Relaxed structures from a DFT study of the coincidence interface of Mo(110) with N-terminated TiN(111)

They can include metastable forms and reference structures, such as a clean host or a free molecule. Learned potentials proposed many of the starting structures, and made any amorphous part.

A slab (Mo55N52Ti39), relaxed in r2SCAN with the first 26 atoms held:
146
Lattice="7.2762 2.5725 0 -1.819 12.8626 0 0 0 28.5352" pbc="T T F"
Ti 1.446 0.858 21.315
Ti -0.093 3.43 21.315
Ti 2.845 3.43 21.315
Ti 5.784 3.43 21.315
Ti 1.306 6.003 21.315
Ti 4.244 6.003 21.315
Ti -0.233 8.575 21.315
Ti 2.705 8.575 21.315
Ti 5.644 8.575 21.315
Ti 1.166 11.148 21.315
Ti 4.105 11.148 21.315
Ti 2.565 13.72 21.315
Ti 5.504 13.72 21.315
N 0 0 22.536
N 1.399 2.573 22.536
N 4.338 2.573 22.536
N -0.14 5.145 22.536
N 2.799 5.145 22.536
N 5.737 5.145 22.536
N 1.259 7.718 22.536
N 4.198 7.718 22.536
N -0.28 10.29 22.536
N 2.659 10.29 22.536
N 5.597 10.29 22.536
N 1.119 12.863 22.536
N 4.058 12.863 22.536
Mo 0.761 2.276 7.072
Mo 3.487 2.279 7.07
Mo 6.214 2.278 7.07
Mo -0.149 4.849 7.095
Mo 2.578 4.848 7.083
Mo 5.307 4.847 7.075
Mo 1.664 7.417 7.107
Mo 4.398 7.419 7.102
Mo 0.745 9.99 7.096
Mo 3.476 9.99 7.104
Mo 6.207 9.988 7.108
Mo -0.156 12.565 7.074
Mo 2.567 12.562 7.082
Mo 5.292 12.563 7.089
Mo 2.57 0.977 9.18
Mo 1.67 3.558 9.188
Mo 4.397 3.559 9.171
Mo 7.123 3.555 9.169
Mo 0.752 6.136 9.212
Mo 3.486 6.136 9.206
Mo 6.218 6.133 9.2
Mo -0.18 8.692 9.223
Mo 2.555 8.7 9.223
Mo 5.292 8.705 9.219
Mo -1.081 11.25 9.191
Mo 1.64 11.252 9.202
Mo 4.365 11.258 9.215
Mo 3.473 13.83 9.188
Mo 0.807 2.305 11.448
Mo 3.496 2.29 11.436
Mo 6.179 2.259 11.399
Mo -0.081 4.869 11.431
Mo 2.654 4.879 11.424
Mo 5.379 4.882 11.429
Mo 4.451 7.425 11.444
Mo -0.226 12.529 11.404
Mo 2.479 12.521 11.428
Mo 1.698 7.408 11.459
Mo 0.679 9.952 11.465
Mo 3.442 9.957 11.472
Mo 6.21 9.967 11.469
Mo 5.207 12.521 11.45
Mo 1.248 5.957 13.733
Mo 4.173 5.953 13.746
Mo 5.622 8.539 13.729
Mo -0.154 8.563 13.723
Mo 2.731 8.551 13.728
Mo 4.238 11.149 13.718
Mo 1.34 11.161 13.721
Mo 5.687 13.731 13.74
Mo 1.524 0.811 13.77
Mo -0.155 3.38 13.761
Mo 2.803 3.381 13.764
Mo 5.783 3.38 13.758
Mo 2.715 13.702 13.763
N 0.022 0.04 15.014
N 1.355 2.59 15.038
N 4.32 2.604 15.029
N -0.183 5.129 15.033
N 2.738 5.139 15.036
N 5.678 5.147 15.037
N 1.277 7.697 15.022
N 4.182 7.695 15.027
N -0.169 10.302 15.002
N 2.746 10.291 15.009
N 5.651 10.279 15.017
N 1.198 12.895 15.006
N 4.17 12.884 15.001
Ti -0.053 1.73 16.288
Ti 2.899 1.733 16.283
Ti 1.333 4.295 16.293
Ti 4.277 4.3 16.29
Ti -0.174 6.856 16.289
Ti 2.748 6.856 16.293
Ti 5.674 6.861 16.294
Ti 1.25 9.435 16.275
Ti 4.178 9.43 16.283
Ti -0.293 12.019 16.265
Ti 2.652 12.018 16.266
Ti 5.592 12.015 16.27
Ti 4.034 14.594 16.274
N 1.45 0.862 17.476
N -0.107 3.427 17.492
N 2.834 3.428 17.488
N 5.778 3.431 17.483
N 1.3 6.002 17.493
N 4.233 6 17.494
N -0.215 8.577 17.478
N 2.716 8.576 17.484
N 5.646 8.575 17.489
N 1.191 11.154 17.471
N 4.127 11.151 17.474
N 2.579 13.726 17.472
N 5.526 13.727 17.47
Ti 1.393 2.567 18.743
Ti 4.339 2.566 18.739
Ti -0.151 5.142 18.739
Ti 2.786 5.141 18.741
Ti 5.726 5.14 18.743
Ti 1.259 7.715 18.737
Ti 4.191 7.714 18.737
Ti -0.265 10.289 18.729
Ti 2.67 10.289 18.733
Ti 5.604 10.288 18.735
Ti -1.811 12.857 18.733
Ti 1.133 12.859 18.73
Ti 4.074 12.861 18.729
N -0.054 1.709 19.926
N 2.886 1.711 19.923
N 1.343 4.281 19.93
N 4.282 4.281 19.929
N -0.19 6.86 19.928
N 2.746 6.857 19.931
N 5.682 6.855 19.931
N 1.216 9.435 19.921
N 4.152 9.434 19.925
N -0.326 12.004 19.917
N 2.615 12.006 19.917
N 5.554 12.007 19.918
N 4.009 14.575 19.92

A slab (Mo56N52Ti39), relaxed in r2SCAN with the first 26 atoms held:
147
Lattice="7.2762 2.5725 0 -1.819 12.8626 0 0 0 28.5352" pbc="T T F"
Ti 1.446 0.858 21.315
Ti -0.093 3.43 21.315
Ti 2.845 3.43 21.315
Ti 5.784 3.43 21.315
Ti 1.306 6.003 21.315
Ti 4.244 6.003 21.315
Ti -0.233 8.575 21.315
Ti 2.705 8.575 21.315
Ti 5.644 8.575 21.315
Ti 1.166 11.148 21.315
Ti 4.105 11.148 21.315
Ti 2.565 13.72 21.315
Ti 5.504 13.72 21.315
N 0 0 22.536
N 1.399 2.573 22.536
N 4.338 2.573 22.536
N -0.14 5.145 22.536
N 2.799 5.145 22.536
N 5.737 5.145 22.536
N 1.259 7.718 22.536
N 4.198 7.718 22.536
N -0.28 10.29 22.536
N 2.659 10.29 22.536
N 5.597 10.29 22.536
N 1.119 12.863 22.536
N 4.058 12.863 22.536
Mo 0.089 0.035 6.945
Mo 4.627 2.619 6.945
Mo -0.786 10.28 6.947
Mo 1.014 12.874 6.941
Mo 3.754 12.86 6.939
Mo 1.895 2.626 6.951
Mo 0.997 5.177 6.966
Mo 3.72 5.193 6.971
Mo 6.441 5.194 6.958
Mo 0.12 7.726 6.961
Mo 2.834 7.73 6.965
Mo 5.562 7.738 6.965
Mo 1.944 10.282 6.954
Mo 4.667 10.274 6.962
Mo 0.994 1.319 9.042
Mo 0.114 11.595 9.041
Mo 2.849 11.589 9.05
Mo 1.912 14.176 9.018
Mo 4.651 14.168 9.026
Mo 0.07 3.889 9.101
Mo 2.803 3.894 9.083
Mo 5.536 3.889 9.063
Mo -0.799 6.447 9.122
Mo 1.913 6.456 9.126
Mo 4.629 6.455 9.121
Mo 1.042 9.019 9.092
Mo 3.765 9.025 9.108
Mo 5.591 11.59 9.067
Mo -1.73 12.892 11.243
Mo 3.728 12.867 11.221
Mo 1.912 2.606 11.273
Mo 4.631 2.611 11.261
Mo -0.8 10.317 11.283
Mo 1.925 10.332 11.323
Mo 4.651 10.336 11.329
Mo 1.005 12.877 11.25
Mo 1.019 5.147 11.381
Mo 3.742 5.136 11.361
Mo 6.448 5.152 11.358
Mo 2.829 7.746 11.406
Mo 5.57 7.725 11.414
Mo 0.087 7.77 11.365
Mo 1.082 1.391 13.447
Mo 4.537 14.073 13.359
Mo 3.732 1.32 13.451
Mo -0.767 6.504 13.507
Mo 1.907 6.525 13.508
Mo -0.06 11.7 13.537
Mo 3.866 9.145 13.603
Mo 1.096 9.187 13.618
Mo 2.763 11.699 13.573
Mo 5.601 11.714 13.607
Mo 5.649 3.729 13.663
Mo -0.053 3.8 13.699
Mo 2.759 3.787 13.655
Mo 4.507 6.343 13.674
N -1.703 12.79 14.807
N 4.225 2.706 14.947
N 1.294 12.695 14.905
N 4.172 12.697 14.947
N 1.347 2.747 14.985
N 2.868 5.32 15.013
N 5.765 5.291 15.028
N -0.25 10.146 14.985
N 2.625 10.159 14.997
N -0.127 5.257 15.13
N 1.254 7.718 15.14
N 5.539 10.2 15.051
N 4.223 7.769 15.171
Ti -0.022 1.708 16.22
Ti 2.91 1.729 16.229
Ti 4.3 4.315 16.25
Ti 4.053 14.589 16.185
Ti 1.358 4.329 16.274
Ti -0.204 6.845 16.336
Ti 2.732 6.879 16.307
Ti 5.691 6.888 16.306
Ti -0.296 12 16.265
Ti 2.647 11.991 16.308
Ti 5.572 11.961 16.332
Ti 1.227 9.382 16.355
Ti 4.153 9.391 16.368
N 1.457 0.869 17.438
N 5.792 3.444 17.435
N 2.581 13.731 17.435
N -0.082 3.436 17.484
N 2.853 3.445 17.464
N 1.304 6.009 17.539
N 4.247 6.01 17.519
N -0.237 8.575 17.548
N 1.173 11.15 17.496
N 4.106 11.15 17.526
N 5.508 13.724 17.459
N 2.7 8.575 17.562
N 5.641 8.575 17.561
Ti 0 0.01 18.68
Ti 1.41 2.575 18.705
Ti 4.345 2.575 18.682
Ti 5.754 5.149 18.739
Ti -0.28 10.307 18.737
Ti 1.111 12.879 18.705
Ti 4.057 12.882 18.723
Ti -0.138 5.165 18.765
Ti 2.806 5.157 18.755
Ti 1.251 7.731 18.762
Ti 4.192 7.729 18.767
Ti 2.656 10.304 18.755
Ti 5.589 10.304 18.761
N -0.047 1.713 19.904
N 2.893 1.719 19.903
N 1.355 4.278 19.92
N 4.295 4.284 19.909
N 2.746 6.847 19.945
N 5.691 6.845 19.932
N 1.201 9.442 19.944
N -0.331 12.018 19.91
N 2.606 12.022 19.919
N 5.54 12.02 19.932
N 4.009 14.585 19.899
N -0.194 6.852 19.953
N 4.141 9.434 19.953

A slab (Mo54N52Ti39), relaxed in r2SCAN with the first 26 atoms held:
145
Lattice="7.2762 2.5725 0 -1.819 12.8626 0 0 0 28.5352" pbc="T T F"
Ti 1.446 0.858 21.315
Ti -0.093 3.43 21.315
Ti 2.845 3.43 21.315
Ti 5.784 3.43 21.315
Ti 1.306 6.003 21.315
Ti 4.244 6.003 21.315
Ti -0.233 8.575 21.315
Ti 2.705 8.575 21.315
Ti 5.644 8.575 21.315
Ti 1.166 11.148 21.315
Ti 4.105 11.148 21.315
Ti 2.565 13.72 21.315
Ti 5.504 13.72 21.315
N 0 0 22.536
N 1.399 2.573 22.536
N 4.338 2.573 22.536
N -0.14 5.145 22.536
N 2.799 5.145 22.536
N 5.737 5.145 22.536
N 1.259 7.718 22.536
N 4.198 7.718 22.536
N -0.28 10.29 22.536
N 2.659 10.29 22.536
N 5.597 10.29 22.536
N 1.119 12.863 22.536
N 4.058 12.863 22.536
Mo 1.821 2.276 7.146
Mo 4.557 2.276 7.145
Mo 3.621 4.854 7.142
Mo 6.361 4.855 7.142
Mo -0.004 7.42 7.141
Mo 2.717 7.425 7.14
Mo 5.443 7.411 7.124
Mo -0.895 9.995 7.134
Mo 1.817 9.991 7.125
Mo 4.564 9.993 7.13
Mo 0.915 12.559 7.134
Mo 3.645 12.56 7.127
Mo 5.464 15.135 7.14
Mo 0.887 4.857 7.153
Mo 0.906 0.994 9.244
Mo 5.446 3.562 9.25
Mo 4.528 6.12 9.245
Mo 3.627 8.69 9.23
Mo 0.012 11.272 9.241
Mo 2.735 11.276 9.221
Mo 5.462 11.275 9.236
Mo 4.561 13.845 9.247
Mo 1.823 13.854 9.242
Mo -0.026 3.558 9.255
Mo 2.71 3.559 9.259
Mo 1.791 6.118 9.268
Mo 0.902 8.696 9.268
Mo 6.358 8.712 9.277
Mo 1.849 2.27 11.479
Mo 4.606 2.279 11.472
Mo 0.839 4.82 11.512
Mo 3.604 4.812 11.504
Mo 6.366 4.825 11.491
Mo -0.05 7.422 11.545
Mo 2.647 7.369 11.468
Mo 5.372 7.372 11.481
Mo -0.873 10.003 11.542
Mo 1.827 10.024 11.498
Mo 4.52 9.967 11.451
Mo -1.749 12.592 11.459
Mo 0.982 12.602 11.461
Mo 3.716 12.595 11.476
Mo -0.016 3.402 13.734
Mo 2.881 3.409 13.743
Mo 4.409 6.02 13.734
Mo 5.838 8.577 13.746
Mo 1.389 0.831 13.755
Mo 5.767 3.391 13.753
Mo 1.479 6.01 13.788
Mo 2.74 8.49 13.812
Mo 1.127 11.087 13.802
Mo 4.188 11.073 13.795
Mo 2.474 13.667 13.759
Mo 5.427 13.689 13.785
N 1.422 2.564 15.043
N 4.327 2.554 15.047
N -0.041 5.141 15.023
N 2.901 5.135 15.033
N 5.796 5.136 15.038
N 4.278 7.752 14.993
N 2.658 10.326 15.007
N 5.617 10.292 15.042
N 3.988 12.873 15.042
N 7.239 2.576 15.061
N 1.311 7.724 15.061
N -0.324 10.341 15.063
N 1.056 12.869 15.052
Ti -0.152 6.923 16.187
Ti 1.181 9.425 16.174
Ti 4.134 9.439 16.247
Ti 5.577 11.986 16.195
Ti -0.03 1.72 16.311
Ti 2.899 1.712 16.307
Ti 1.388 4.293 16.292
Ti 4.325 4.29 16.302
Ti 2.803 6.852 16.268
Ti 5.723 6.874 16.285
Ti -0.347 12.024 16.28
Ti 2.602 12.018 16.3
Ti 4.004 14.573 16.306
N 1.443 0.866 17.513
N -0.077 3.441 17.491
N 2.855 3.435 17.495
N 5.789 3.427 17.5
N 1.321 6.01 17.473
N 4.278 6.004 17.498
N -0.232 8.58 17.459
N 2.699 8.576 17.478
N 5.657 8.589 17.459
N 1.153 11.135 17.474
N 4.103 11.144 17.468
N 2.558 13.714 17.499
N 5.493 13.712 17.485
Ti 1.4 2.575 18.748
Ti 4.337 2.563 18.741
Ti -0.117 5.147 18.731
Ti 2.822 5.142 18.737
Ti 5.741 5.146 18.743
Ti 1.274 7.711 18.726
Ti 4.213 7.702 18.736
Ti -0.29 10.296 18.734
Ti 2.651 10.278 18.734
Ti 5.591 10.278 18.728
Ti 1.11 12.868 18.745
Ti 4.047 12.855 18.736
Ti 7.266 2.58 18.75
N -0.046 1.714 19.936
N 2.888 1.712 19.938
N 1.353 4.296 19.927
N 4.293 4.288 19.934
N -0.191 6.865 19.91
N 2.75 6.866 19.915
N 5.693 6.869 19.921
N 1.203 9.427 19.914
N 4.147 9.433 19.91
N -0.334 11.994 19.926
N 2.603 11.993 19.921
N 5.545 11.995 19.914
N 4.009 14.568 19.932

A slab (Mo54N52Ti39), relaxed in r2SCAN with the first 26 atoms held:
145
Lattice="7.2762 2.5725 0 -1.819 12.8626 0 0 0 28.5352" pbc="T T F"
Ti 1.446 0.858 21.315
Ti -0.093 3.43 21.315
Ti 2.845 3.43 21.315
Ti 5.784 3.43 21.315
Ti 1.306 6.003 21.315
Ti 4.244 6.003 21.315
Ti -0.233 8.575 21.315
Ti 2.705 8.575 21.315
Ti 5.644 8.575 21.315
Ti 1.166 11.148 21.315
Ti 4.105 11.148 21.315
Ti 2.565 13.72 21.315
Ti 5.504 13.72 21.315
N 0 0 22.536
N 1.399 2.573 22.536
N 4.338 2.573 22.536
N -0.14 5.145 22.536
N 2.799 5.145 22.536
N 5.737 5.145 22.536
N 1.259 7.718 22.536
N 4.198 7.718 22.536
N -0.28 10.29 22.536
N 2.659 10.29 22.536
N 5.597 10.29 22.536
N 1.119 12.863 22.536
N 4.058 12.863 22.536
Mo 4.826 2.302 7.145
Mo 1.207 4.908 7.141
Mo 3.901 4.889 7.136
Mo 0.296 7.439 7.114
Mo 3.01 7.446 7.131
Mo 5.726 7.463 7.134
Mo -0.623 10.003 7.129
Mo 2.119 10.012 7.121
Mo 4.816 9.988 7.132
Mo -1.534 12.591 7.14
Mo 1.198 12.595 7.132
Mo 3.92 12.583 7.131
Mo 2.091 2.315 7.152
Mo 6.625 4.899 7.154
Mo 5.71 3.578 9.247
Mo -0.641 6.14 9.239
Mo 1.213 8.72 9.219
Mo 0.291 11.307 9.23
Mo 3.027 11.305 9.238
Mo 5.762 11.308 9.209
Mo 2.092 13.882 9.243
Mo 4.829 13.886 9.24
Mo 1.171 1.012 9.25
Mo 0.235 3.562 9.255
Mo 2.969 3.578 9.263
Mo 2.069 6.134 9.261
Mo 4.771 6.145 9.272
Mo 3.914 8.727 9.258
Mo 0.349 7.448 11.44
Mo -0.527 10.047 11.435
Mo 4.005 12.608 11.449
Mo 2.072 2.261 11.494
Mo 4.835 2.299 11.484
Mo 1.066 4.827 11.48
Mo 6.574 4.841 11.491
Mo 3.818 4.851 11.476
Mo 5.591 7.406 11.452
Mo 2.198 9.984 11.502
Mo 4.92 10.045 11.467
Mo -1.495 12.587 11.466
Mo 1.265 12.602 11.451
Mo 2.746 8.574 13.648
Mo 1.437 0.832 13.737
Mo 0.059 3.434 13.742
Mo 2.928 3.438 13.732
Mo 5.829 3.424 13.742
Mo 4.424 6.042 13.73
Mo 2.521 13.691 13.743
Mo 5.431 13.689 13.746
Mo 1.456 6.008 13.762
Mo -0.234 8.539 13.754
Mo 5.741 8.557 13.78
Mo 1.093 11.125 13.754
Mo 4.072 11.102 13.783
N 1.469 2.565 15.028
N 4.365 2.566 15.027
N -0.047 5.183 15.012
N 2.911 5.166 15.007
N 5.82 5.16 15.015
N 1.291 7.764 14.994
N 4.24 7.762 15.014
N -0.337 10.295 15.03
N 2.608 10.253 15.003
N 5.587 10.324 15.039
N 1.088 12.853 15.037
N 4.004 12.858 15.041
N 5.453 15.42 15.036
Ti -0.016 1.716 16.29
Ti 2.912 1.711 16.293
Ti 1.391 4.305 16.267
Ti 4.331 4.294 16.28
Ti -0.168 6.88 16.286
Ti 2.792 6.873 16.267
Ti 5.734 6.873 16.267
Ti 1.209 9.429 16.276
Ti 4.155 9.44 16.26
Ti -0.333 11.999 16.293
Ti 2.596 11.996 16.293
Ti 5.534 12.018 16.292
Ti 4.014 14.574 16.293
N 1.452 0.857 17.491
N -0.067 3.437 17.478
N 2.863 3.433 17.479
N 5.797 3.432 17.486
N 1.326 6.014 17.469
N 4.271 6.013 17.472
N -0.239 8.577 17.484
N 2.71 8.577 17.476
N 5.653 8.583 17.471
N 1.155 11.142 17.488
N 4.093 11.142 17.485
N 2.563 13.714 17.489
N 5.496 13.72 17.495
Ti 1.408 2.572 18.74
Ti 4.345 2.572 18.741
Ti 7.272 2.571 18.739
Ti -0.12 5.144 18.73
Ti 2.812 5.148 18.725
Ti 5.747 5.147 18.731
Ti 1.263 7.711 18.736
Ti 4.211 7.715 18.733
Ti -0.286 10.283 18.739
Ti 2.651 10.286 18.739
Ti 5.595 10.29 18.737
Ti 1.111 12.858 18.741
Ti 4.047 12.858 18.738
N -0.044 1.718 19.924
N 2.89 1.715 19.927
N 1.356 4.29 19.92
N 4.294 4.288 19.921
N -0.189 6.858 19.92
N 2.754 6.861 19.918
N 5.692 6.862 19.917
N 1.206 9.427 19.925
N 4.146 9.429 19.922
N -0.333 12.001 19.93
N 2.604 11.998 19.929
N 5.542 11.999 19.929
N 4.007 14.575 19.931

A slab (Mo55N52Ti39), relaxed in r2SCAN with the first 26 atoms held:
146
Lattice="7.2762 2.5725 0 -1.819 12.8626 0 0 0 28.5352" pbc="T T F"
Ti 1.446 0.858 21.315
Ti -0.093 3.43 21.315
Ti 2.845 3.43 21.315
Ti 5.784 3.43 21.315
Ti 1.306 6.003 21.315
Ti 4.244 6.003 21.315
Ti -0.233 8.575 21.315
Ti 2.705 8.575 21.315
Ti 5.644 8.575 21.315
Ti 1.166 11.148 21.315
Ti 4.105 11.148 21.315
Ti 2.565 13.72 21.315
Ti 5.504 13.72 21.315
N 0 0 22.536
N 1.399 2.573 22.536
N 4.338 2.573 22.536
N -0.14 5.145 22.536
N 2.799 5.145 22.536
N 5.737 5.145 22.536
N 1.259 7.718 22.536
N 4.198 7.718 22.536
N -0.28 10.29 22.536
N 2.659 10.29 22.536
N 5.597 10.29 22.536
N 1.119 12.863 22.536
N 4.058 12.863 22.536
Mo 0.286 2.288 7.069
Mo 3.012 2.284 7.075
Mo 5.734 2.281 7.082
Mo -0.619 4.857 7.073
Mo 2.11 4.859 7.071
Mo 4.836 4.861 7.069
Mo 1.2 7.431 7.092
Mo 3.927 7.431 7.08
Mo 0.28 9.999 7.107
Mo 3.014 10 7.105
Mo 5.747 10.002 7.1
Mo -0.635 12.573 7.089
Mo 2.095 12.573 7.096
Mo 4.825 12.573 7.104
Mo 2.086 0.969 9.191
Mo 6.64 3.548 9.187
Mo 1.196 3.563 9.17
Mo 3.918 3.557 9.181
Mo 0.291 6.141 9.198
Mo 3.019 6.14 9.183
Mo 5.746 6.141 9.168
Mo -0.635 8.715 9.216
Mo 2.102 8.718 9.21
Mo 4.835 8.718 9.203
Mo -1.563 11.269 9.216
Mo 1.169 11.276 9.222
Mo 3.905 11.283 9.222
Mo 2.987 13.835 9.204
Mo 2.939 2.246 11.408
Mo 5.646 2.239 11.433
Mo 0.247 2.263 11.395
Mo -0.549 4.891 11.431
Mo 2.153 4.885 11.448
Mo 4.841 4.867 11.428
Mo 1.271 7.453 11.427
Mo 4.005 7.461 11.423
Mo 5.804 10.009 11.44
Mo 0.29 9.977 11.466
Mo 3.052 9.992 11.455
Mo -0.718 12.53 11.453
Mo 2.034 12.533 11.466
Mo 4.799 12.539 11.471
Mo 1.623 0.878 13.735
Mo -0.271 8.542 13.729
Mo 2.635 8.534 13.735
Mo 5.567 8.53 13.748
Mo 1.226 11.139 13.723
Mo 4.112 11.127 13.728
Mo 2.725 13.738 13.718
Mo 5.618 13.725 13.718
Mo -0.087 3.386 13.758
Mo 2.935 3.395 13.77
Mo 5.938 3.425 13.759
Mo 1.242 5.959 13.762
Mo 4.202 5.96 13.763
N 1.427 2.618 15.011
N 4.421 2.607 15.005
N -0.203 5.155 15.036
N 2.752 5.171 15.037
N 5.721 5.185 15.026
N 1.205 7.709 15.033
N 4.13 7.718 15.035
N -0.24 10.282 15.017
N 2.663 10.274 15.022
N 5.569 10.274 15.027
N -1.711 12.887 15.001
N 1.221 12.878 15.003
N 4.133 12.867 15.011
Ti -0.025 1.736 16.272
Ti 2.922 1.733 16.264
Ti 1.345 4.307 16.287
Ti 4.298 4.309 16.28
Ti -0.208 6.866 16.293
Ti 2.728 6.873 16.293
Ti 5.673 6.878 16.29
Ti 1.218 9.432 16.289
Ti 4.141 9.434 16.292
Ti -0.291 12.017 16.27
Ti 2.641 12.011 16.276
Ti 5.57 12.006 16.283
Ti 4.047 14.594 16.267
N 1.464 0.868 17.47
N -0.101 3.436 17.481
N 2.847 3.438 17.475
N 5.795 3.441 17.471
N 1.288 6.004 17.491
N 4.229 6.005 17.487
N -0.237 8.579 17.49
N 2.694 8.578 17.493
N 5.627 8.577 17.493
N 1.178 11.153 17.479
N 4.109 11.152 17.484
N 2.585 13.729 17.471
N 5.521 13.727 17.474
Ti 1.404 2.571 18.733
Ti 4.348 2.573 18.729
Ti -0.154 5.143 18.743
Ti 2.79 5.143 18.741
Ti 5.735 5.142 18.737
Ti 1.244 7.717 18.739
Ti 4.182 7.717 18.741
Ti -0.278 10.292 18.735
Ti 2.653 10.291 18.736
Ti 5.586 10.29 18.737
Ti -1.807 12.865 18.728
Ti 1.129 12.866 18.729
Ti 4.065 12.865 18.733
N -0.051 1.715 19.919
N 2.89 1.717 19.917
N 1.342 4.285 19.925
N 4.283 4.286 19.922
N -0.198 6.858 19.931
N 2.739 6.857 19.93
N 5.678 6.857 19.928
N 1.206 9.435 19.929
N 4.141 9.433 19.931
N -0.325 12.01 19.918
N 2.612 12.01 19.921
N 5.547 12.009 19.925
N 4.011 14.581 19.917

A periodic cell (Mo83N52Ti39), relaxed in r2SCAN with the first 40 atoms held:
174
Lattice="7.2762 2.5725 0 -1.819 12.8626 0 -0.2757 -3.5504 21.373" pbc="T T T"
Mo 0.443 2.024 0.639
Mo 1.603 7.404 0.567
Mo 4.315 7.433 0.592
Mo 6.047 9.981 0.614
Mo 3.158 10.053 0.596
Mo 3.208 2.071 0.651
Mo 6.03 2.085 0.685
Mo -0.333 4.696 0.75
Mo 5.012 4.681 0.707
Mo -0.236 12.357 0.722
Mo 2.336 4.698 0.765
Mo 0.446 9.8 0.826
Mo 5.066 12.453 0.809
Mo 2.44 12.564 0.903
Ti 0.015 -1.74 19.273
Ti 2.944 -1.738 19.302
Ti 1.447 0.794 19.307
Ti 4.363 0.821 19.283
Ti 2.827 3.326 19.341
Ti 5.783 3.336 19.334
Ti 4.052 11.103 19.335
Ti -0.108 3.313 19.379
Ti 4.223 5.902 19.402
Ti -0.28 8.522 19.392
Ti 5.615 8.504 19.446
Ti 1.272 5.947 19.465
Ti 2.655 8.497 19.501
N -0.018 -0.075 20.475
N 2.939 -0.001 20.533
N 1.364 2.379 20.514
N 4.292 2.438 20.473
N 1.493 -2.5 20.638
N 5.896 0.07 20.634
N 2.763 4.922 20.616
N 5.657 4.893 20.629
N -0.099 4.889 20.664
N 4.308 7.502 20.699
N 2.532 10.395 20.686
N 5.403 10.395 20.726
N 1.118 7.726 20.833
Mo 1.469 3.447 2.9
Mo 4.184 3.45 2.929
Mo 6.907 3.448 2.942
Mo 6.001 6.041 2.86
Mo 0.532 6.063 2.896
Mo 3.255 6.061 2.859
Mo 2.37 8.624 2.913
Mo 5.08 8.643 2.91
Mo 2.344 0.894 2.971
Mo -0.377 8.596 2.998
Mo -1.285 11.192 3.014
Mo 1.449 11.172 3.022
Mo 4.179 11.164 3.004
Mo 3.271 13.778 3.041
Mo -0.361 4.761 5.148
Mo 2.356 4.764 5.145
Mo 0.511 2.191 5.168
Mo 3.234 2.188 5.186
Mo 5.971 2.187 5.196
Mo 5.068 4.763 5.158
Mo 1.474 7.322 5.177
Mo 4.196 7.329 5.155
Mo 0.542 9.885 5.218
Mo 3.279 9.889 5.206
Mo 6.014 9.887 5.193
Mo -0.393 12.466 5.204
Mo 2.34 12.466 5.22
Mo 5.08 12.462 5.23
Mo -0.38 0.901 7.391
Mo 2.343 0.892 7.404
Mo 5.068 0.881 7.406
Mo 1.446 3.48 7.382
Mo 4.171 3.482 7.376
Mo 0.549 6.039 7.397
Mo 3.276 6.043 7.4
Mo 6.001 6.046 7.393
Mo -0.372 8.604 7.421
Mo 2.363 8.605 7.408
Mo 5.095 8.61 7.399
Mo -1.299 11.17 7.408
Mo 1.432 11.17 7.416
Mo 4.167 11.171 7.42
Mo 1.368 -0.436 9.62
Mo 0.561 2.202 9.629
Mo 3.244 2.172 9.596
Mo 5.937 2.152 9.595
Mo -0.302 4.798 9.613
Mo 2.429 4.801 9.618
Mo 5.144 4.792 9.635
Mo 1.5 7.337 9.643
Mo 4.24 7.355 9.627
Mo 2.276 12.424 9.647
Mo -1.249 7.316 9.661
Mo 0.504 9.86 9.671
Mo 3.269 9.871 9.669
Mo 5.02 12.428 9.662
Mo 0.217 -1.789 11.914
Mo 4.566 0.79 11.935
Mo 2.674 8.446 11.939
Mo 5.572 8.441 11.944
Mo -0.213 8.46 11.941
Mo 4.181 11.042 11.934
Mo 1.294 11.06 11.924
Mo 1.59 0.76 11.956
Mo -0.154 3.315 11.959
Mo 2.828 3.304 11.953
Mo 5.848 3.302 11.962
Mo 1.222 5.871 11.955
Mo 4.167 5.88 11.964
N 3.047 -0.054 13.184
N 0.072 -0.037 13.183
N 1.362 2.539 13.212
N 4.347 2.548 13.194
N -0.217 5.063 13.248
N 2.724 5.075 13.241
N 5.676 5.093 13.228
N 1.229 7.605 13.244
N 4.139 7.618 13.248
N -0.202 10.201 13.209
N 2.7 10.181 13.222
N 5.603 10.173 13.234
N 4.165 12.789 13.191
Ti 1.521 -0.923 14.416
Ti 2.894 1.677 14.428
Ti 5.849 1.659 14.412
Ti 2.642 11.922 14.428
Ti -0.063 1.681 14.453
Ti 1.316 4.234 14.488
Ti 4.261 4.246 14.475
Ti -0.203 6.771 14.508
Ti 2.723 6.781 14.508
Ti 5.653 6.787 14.502
Ti -1.703 9.339 14.458
Ti 1.226 9.338 14.485
Ti 4.149 9.34 14.497
N 0.065 -1.794 15.627
N 1.455 0.784 15.615
N 4.4 0.785 15.614
N 5.777 3.358 15.629
N 1.181 11.062 15.648
N -0.123 3.365 15.681
N 2.824 3.361 15.655
N 1.271 5.931 15.709
N 4.208 5.935 15.7
N -0.235 8.484 15.691
N 2.689 8.487 15.708
N 5.616 8.497 15.712
N 4.111 11.057 15.669
Ti 0.005 -0.076 16.872
Ti 2.949 -0.085 16.877
Ti 5.879 -0.09 16.894
Ti 1.378 2.48 16.88
Ti 4.335 2.495 16.878
Ti 2.763 5.051 16.928
Ti 5.709 5.053 16.902
Ti -0.282 10.199 16.918
Ti 2.655 10.197 16.945
Ti -0.173 5.05 16.965
Ti -1.686 7.631 16.966
Ti 1.239 7.628 16.992
Ti 4.165 7.631 16.986
N 1.484 -0.924 18.078
N 4.419 -0.925 18.109
N -0.067 1.632 18.104
N 2.88 1.64 18.076
N 5.821 1.647 18.07
N 4.267 4.203 18.134
N -1.74 9.358 18.144
N 1.317 4.206 18.178
N -0.21 6.77 18.234
N 2.721 6.772 18.238
N 5.66 6.77 18.203
N 1.205 9.349 18.195
N 4.125 9.342 18.231
